Relaxed structures: Ag3Sn with Bi on 3 of 6 Sn sites

The cell and atoms relaxed within their starting symmetry. The learned potential PET-MAD chose the sites of any additives.

The crystal (Ag18Bi3Sn3), relaxed in r2SCAN:
24
Lattice="7.2057 -0.0239 0.0772 3.2878 7.0423 0.0295 0.6772 1.5956 9.305" pbc="T T T"
Ag 4.666 5.057 0.312
Ag 2.465 3.21 0.614
Bi 6.634 2.832 1.084
Ag 4.22 1.014 1.354
Ag 1.436 0.704 2
Bi 9.518 5.843 2.153
Ag 6.48 5.541 2.642
Ag 4.282 3.593 2.926
Ag 8.603 3.287 3.551
Ag 6.291 1.374 3.793
Sn 3.32 1.085 4.222
Ag 4.28 6.229 4.488
Ag 8.561 5.918 5.045
Sn 6.25 3.99 5.187
Ag 3.26 3.767 5.658
Ag 0.953 1.775 5.892
Ag 5.231 1.476 6.477
Ag 6.24 6.582 6.76
Sn 3.298 6.32 7.293
Ag 8.134 4.432 7.437
Ag 5.265 4.123 7.984
Bi 2.898 2.225 8.322
Ag 7.019 1.905 8.669
Ag 8.167 7.005 9.019
